Relaxed surfaces of Si2SnN2 (Cmc21)

Miller indices refer to the conventional cell with roughly a = 12.2 Å, b = 5.4 Å, c = 4.8 Å. A slab's termination, or an adsorbate's site, needn't be the most stable one. Unless it was free, the lattice is the bulk crystal's, which may come from another functional.

A (100) slab (12 N, 12 Si and 6 Sn atoms), relaxed in r2SCAN with the first 10 atoms held:
30
Lattice="4.8002 0 0 0 5.4055 0 0 0 30.4911" pbc="T T F"
Si 0.004 1.841 13.333
Si 2.404 3.564 13.333
N 1.69 2.022 13.693
N 4.091 3.384 13.693
N 4.091 0.681 14.43
N 1.69 4.725 14.43
Si 2.404 0.862 14.789
Si 0.004 4.544 14.789
Sn 2.074 1.888 17.158
Sn 4.474 3.517 17.158
Si 2.385 0.864 7.135
Si 4.785 4.541 7.135
N 4.07 0.684 7.514
N 1.67 4.721 7.514
N 1.678 2.02 8.25
N 4.078 3.386 8.25
Si 4.792 1.846 8.595
Si 2.392 3.56 8.595
Sn 4.467 0.81 10.963
Sn 2.067 4.595 10.963
Si 2.405 0.866 19.531
Si 0.004 4.539 19.531
N 4.092 0.679 19.867
N 1.692 4.726 19.867
N 1.694 2.028 20.618
N 4.095 3.377 20.618
Si 0.006 1.824 20.995
Si 2.406 3.582 20.995
Sn 4.471 0.922 23.478
Sn 2.071 4.484 23.478

A (100) slab (24 N, 24 Si and 12 Sn atoms), relaxed in r2SCAN:
60
Lattice="4.8002 0 0 0 10.811 0 0 0 32.8597" pbc="T T F"
Sn 4.401 9.502 6.84
Sn 2.003 7.939 7.519
Si 2.405 0.783 9.448
Si 4.797 4.59 9.465
Si 4.788 9.884 9.468
Si 2.41 6.31 9.557
N 1.691 4.743 9.82
N 4.08 0.633 9.86
N 4.084 6.1 9.946
N 1.685 10.058 9.885
N 1.685 2.006 10.492
N 4.088 3.364 10.505
N 1.697 7.413 10.721
N 4.093 8.789 10.661
Si 0.006 1.83 10.881
Si 2.406 3.541 10.869
Si 0.001 7.256 11.036
Si 2.411 8.965 11.038
Sn 4.492 0.858 13.303
Sn 2.09 4.551 13.292
Sn 4.482 6.183 13.362
Sn 2.087 10.041 13.362
Si 0.016 1.85 15.694
Si 2.416 3.561 15.69
Si 0.019 7.239 15.712
Si 2.419 8.973 15.71
N 1.703 2.018 16.044
N 4.108 8.787 16.049
N 4.098 3.385 16.078
N 1.705 7.431 16.078
N 4.105 0.677 16.781
N 1.698 4.723 16.782
N 4.103 6.09 16.816
N 1.708 10.132 16.81
Si 2.419 0.869 17.148
Si 0.018 9.946 17.149
Si 0.016 4.548 17.169
Si 2.416 6.259 17.166
Sn 2.081 1.925 19.498
Sn 4.488 8.878 19.498
Sn 4.49 3.558 19.568
Sn 2.092 7.251 19.557
Si 2.401 0.852 21.823
Si 0.011 9.954 21.821
Si 0.006 4.567 21.99
Si 2.406 6.278 21.979
N 4.097 0.696 22.138
N 1.693 10.13 22.198
N 1.688 4.744 22.354
N 4.085 6.102 22.368
N 1.684 2.008 22.914
N 4.091 3.366 23.039
N 1.68 7.475 23
N 4.086 8.862 22.974
Si 0.01 1.799 23.303
Si 2.397 3.519 23.395
Si 0.005 7.326 23.412
Si 2.388 9.035 23.391
Sn 4.403 0.169 25.341
Sn 2.001 9.417 26.019

A (510) slab (20 N, 20 Si and 10 Sn atoms), relaxed in r2SCAN:
50
Lattice="4.8002 0 0 0 14.8653 0 0 0 24.8615" pbc="T T F"
Si 4.789 8.125 7.127
Sn 4.463 14.62 7.307
N 1.73 5.126 7.801
N 1.686 8.063 7.8
N 4.106 6.566 7.89
Si 0.123 5.099 8.042
Si 2.437 6.538 8.324
N 4.112 9.345 8.445
Sn 2.025 1.293 8.544
Si 2.467 9.31 8.541
Sn 4.348 2.881 9.235
N 1.673 10.417 9.517
Si 4.782 13.268 9.711
Si 4.791 10.115 9.849
N 4.078 11.68 10.041
N 1.653 13.142 10.204
Si 2.427 11.643 10.553
Si 2.373 14.677 10.619
Sn 2.19 6.778 10.916
N 4.055 14.35 10.874
Sn 4.578 8.246 11.703
Si 4.762 3.069 11.907
N 1.662 0.376 12.123
N 1.664 3.161 12.239
Si 4.772 0.043 12.35
Si 2.372 4.748 12.511
N 4.064 1.63 12.623
N 4.062 4.414 12.738
Si 2.362 1.722 12.954
Sn 2.178 11.41 13.158
Sn 4.59 12.878 13.945
N 1.654 5.306 13.988
Si 4.773 4.979 14.242
Si 0.027 8.013 14.308
N 4.053 6.514 14.658
N 1.678 7.976 14.821
Si 2.391 9.541 15.013
Si 2.382 6.388 15.151
N 4.074 9.239 15.345
Sn 1.948 1.909 15.627
Sn 4.425 3.497 16.317
Si 0.066 10.346 16.321
N 1.712 10.311 16.417
Si 0.037 13.118 16.537
Si 2.523 14.557 16.82
N 1.706 13.09 16.971
N 4.086 11.593 17.062
N 4.13 14.53 17.06
Sn 2.063 5.036 17.554
Si 2.389 11.531 17.734

A (310) slab (16 N, 16 Si and 8 Sn atoms), relaxed in r2SCAN:
40
Lattice="4.8002 0 0 0 10.2029 0 0 0 26.005" pbc="T T F"
Sn 2.026 7.184 7.048
N 1.697 0.814 7.414
Si 0.126 0.514 7.664
N 4.072 2.055 7.93
N 1.705 3.602 8.209
Si 0.062 3.471 8.302
Si 2.39 1.953 8.387
Sn 4.374 8.284 8.365
Si 2.371 5.19 8.777
N 4.062 4.693 9.087
N 1.681 5.411 10.396
Si 0.009 5.085 10.664
Sn 2.133 1.563 10.95
Si 4.797 8.147 10.996
N 4.083 6.545 11.202
N 1.68 8.049 11.442
Si 2.396 6.466 11.572
Sn 4.506 2.844 11.955
Si 2.402 9.473 12.143
N 4.097 9.124 12.268
N 1.697 9.67 13.737
Si 0.002 9.321 13.862
Sn 2.106 5.747 14.05
Si 4.796 2.125 14.433
N 4.08 0.542 14.564
N 1.682 2.046 14.803
Si 2.397 0.444 15.009
Sn 4.533 7.029 15.055
Si 2.409 3.507 15.341
N 4.082 3.181 15.609
N 1.661 3.898 16.918
Si 4.771 3.401 17.228
Sn 1.974 0.307 17.64
Si 4.79 6.638 17.618
Si 2.462 5.121 17.703
N 4.105 4.989 17.796
N 1.672 6.537 18.075
Si 2.526 8.077 18.341
N 4.097 7.777 18.591
Sn 4.426 1.408 18.957

A (401) slab (16 N, 16 Si and 8 Sn atoms), relaxed in r2SCAN with the first 15 atoms held:
40
Lattice="5.4055 0 0 2.7027 11.4248 0 0 0 24.6957" pbc="T T F"
N 3.384 2.752 11.043
Si 1.841 1.957 11.128
Si 6.267 4.763 11.05
Sn 3.517 8.341 11.561
N 6.086 3.151 11.663
N 2.022 0.735 12.344
Si 4.544 2.747 12.351
Si 6.267 11.365 12.429
Sn 1.888 6.324 12.862
N 4.725 1.134 12.964
N 6.086 10.143 13.645
Si 0.862 0.73 13.653
Si 4.544 9.348 13.73
Sn 3.517 4.308 14.163
N 3.384 10.542 14.265
N 7.338 8.827 7.012
Si 3.393 8.509 7.616
Sn 3.797 2.044 7.75
N 4.68 9.441 7.841
Si 6.218 8.963 8.227
N 3.458 6.918 8.422
Sn 0.998 0.927 8.856
Si 1.995 6.298 8.929
N 6.095 7.29 9.021
Si 3.601 3.89 9.735
N 2.071 4.845 9.746
Si 4.616 6.795 9.751
N 4.768 5.135 10.244
Sn 7.312 10.371 10.202
N 4.666 8.15 15.004
Si 7.233 10.231 14.989
Si 6.171 7.275 15.069
Sn 1.794 2.306 15.559
N 7.322 8.541 15.586
Si 3.317 7.67 15.855
N 6.013 6.059 16.266
Si 4.575 5.011 16.523
Sn 4.315 1.097 16.582
N 3.275 6.29 16.753
Si 1.839 5.293 17.231
